Relaxed structures from a DFT study of interstitial C next to interstitial C in SiC (P63mc); 4H polytype, on the C site with 4 Si at 1.88 to 1.90 Å

They can include metastable forms, forms that only their symmetry keeps from distorting, and reference structures, such as a clean host or a free molecule. Many lattices were held, and may come from another functional. Learned potentials proposed many of the starting structures, and made any amorphous part.

A supercell with the defect (82 C and 80 Si atoms), relaxed in r2SCAN:
162
Lattice="-6.1558 10.6622 0 7.6948 -2.6655 -10.0772 -12.3116 -5.3311 0" pbc="T T T"
Si 0.005 -5.326 -10.067
Si 1.535 -2.653 -10.058
Si 0.053 0.031 -10.074
Si -7.685 2.67 -10.075
Si -4.614 2.664 -10.07
Si -1.533 2.652 -10.058
Si -3.08 5.329 -10.07
C -1.669 -2.866 -8.26
C -3.32 -0.013 -8.262
C -3.107 -5.417 -8.198
C -6.123 -5.343 -8.197
C -4.648 -2.686 -8.181
C 4.614 -2.669 -8.188
C -7.683 -2.648 -8.196
C 1.526 -2.631 -8.169
C -9.245 0.038 -8.203
C -6.248 0.015 -8.205
C 3.196 0.026 -8.2
C 0.34 0.198 -8.226
C -10.79 2.636 -8.196
C -1.523 2.635 -8.17
C -7.691 2.674 -8.188
C -4.613 2.658 -8.18
C 1.615 2.758 -8.2
C -6.156 5.344 -8.179
C -3.084 5.329 -8.186
C -0.015 5.321 -8.19
Si -4.626 -6.27 -7.558
Si -3.165 -3.694 -7.552
Si -6.173 -3.571 -7.558
Si -0.039 -3.524 -7.554
Si -2.146 -1.237 -7.62
Si -7.744 -0.873 -7.561
Si -4.784 -0.896 -7.555
Si 4.674 -0.891 -7.56
Si -3.079 1.728 -7.555
Si -9.231 1.792 -7.558
Si -6.167 1.78 -7.555
Si 3.112 1.802 -7.56
Si -7.692 4.439 -7.554
Si -4.622 4.441 -7.558
Si -1.551 4.428 -7.555
Si 1.555 4.497 -7.561
Si -3.09 7.109 -7.555
Si -0.015 7.09 -7.559
Si 1.702 -0.844 -7.545
Si 0.115 1.897 -7.547
C -0.672 -0.39 -7.411
C -0.845 -0.49 -6.071
C -2.07 -1.194 -5.757
C -7.632 -6.227 -5.666
C -3.17 -3.679 -5.654
C -6.177 -3.573 -5.666
C -9.204 -3.531 -5.661
C -7.742 -0.877 -5.662
C -4.771 -0.908 -5.656
C 1.721 -0.858 -5.651
C -10.756 -0.825 -5.664
C -3.069 1.731 -5.661
C -12.323 1.761 -5.664
C -9.226 1.798 -5.66
C -6.162 1.779 -5.657
C 0.11 1.92 -5.653
C -10.78 4.395 -5.662
C -7.692 4.445 -5.657
C -4.62 4.442 -5.663
C -1.55 4.432 -5.664
C -6.188 7.145 -5.661
C -3.087 7.108 -5.666
Si -9.118 -5.307 -5.025
Si -6.128 -5.343 -5.036
Si -1.657 -2.798 -5.01
Si -7.685 -2.651 -5.037
Si -4.66 -2.692 -5.036
Si -10.702 -2.576 -5.027
Si -9.239 0.035 -5.029
Si -6.231 0.008 -5.019
Si -3.252 -0.036 -5.01
Si 0.331 0.192 -4.968
Si -10.784 2.643 -5.034
Si -7.689 2.677 -5.028
Si -4.61 2.659 -5.044
Si -1.517 2.652 -5.044
Si -9.261 5.26 -5.018
Si -6.156 5.345 -5.044
Si -3.08 5.331 -5.045
Si -0.011 5.326 -5.042
Si -4.613 8.027 -5.046
Si -1.539 7.993 -5.046
C -12.317 -0.005 -3.155
C -13.855 2.665 -3.16
C -4.607 2.666 -3.156
C -1.53 2.661 -3.158
C -6.15 5.341 -3.157
C -3.076 5.333 -3.158
C -4.614 8.008 -3.162
C -9.2 -5.314 -3.14
C -7.68 -2.658 -3.149
C -4.623 -2.671 -3.143
C -10.749 -2.65 -3.144
C -9.232 0.01 -3.138
C -6.172 0.011 -3.128
C -3.099 -0.006 -3.136
C 0.034 0.018 -3.139
C -10.777 2.659 -3.143
C -7.689 2.672 -3.133
C -12.299 5.334 -3.15
C -9.234 5.309 -3.128
C -7.71 7.978 -3.137
Si -10.737 -4.427 -2.497
Si -7.671 -4.431 -2.506
Si -12.303 -1.779 -2.522
Si -9.216 -1.775 -2.519
Si -6.153 -1.769 -2.506
Si -3.088 -1.785 -2.51
Si -13.851 0.89 -2.525
Si -10.782 0.882 -2.522
Si -7.701 0.9 -2.49
Si -4.627 0.897 -2.502
Si -1.54 0.887 -2.539
Si -9.235 3.54 -2.493
Si -15.385 3.564 -2.528
Si -12.32 3.558 -2.532
Si -6.137 3.566 -2.527
Si -3.067 3.557 -2.529
Si -10.766 6.213 -2.506
Si -7.693 6.204 -2.503
Si -4.609 6.229 -2.53
Si -6.157 8.882 -2.542
C -12.337 3.566 -0.652
C -10.766 -4.45 -0.619
C -12.303 -1.784 -0.628
C -9.229 -1.8 -0.643
C -6.153 -1.767 -0.61
C -13.848 0.894 -0.63
C -10.79 0.877 -0.636
C -7.708 0.896 -0.583
C -4.619 0.898 -0.612
C -1.539 0.882 -0.638
C -9.238 3.534 -0.586
C -15.396 3.567 -0.639
C -6.116 3.578 -0.644
C -3.053 3.563 -0.637
C -13.838 6.228 -0.614
C -10.765 6.215 -0.611
C -7.69 6.209 -0.613
C -4.6 6.237 -0.639
C -9.238 8.882 -0.619
C -6.165 8.882 -0.643
Si -13.838 -2.672 -0.008
Si -10.77 -2.682 -0.004
Si -15.382 0.009 -0.008
Si -12.322 -0.008 -0.002
Si -9.262 -0.037 -0.029
Si -3.08 -0.001 0
Si -13.871 2.674 -0.014
Si -10.825 2.658 -0.033
Si -4.583 2.68 -0.004
Si -6.128 5.354 -0.004
Si -7.7 7.991 -0.002
Si -4.619 8.012 -0.013
Si -6.16 10.652 -0.009
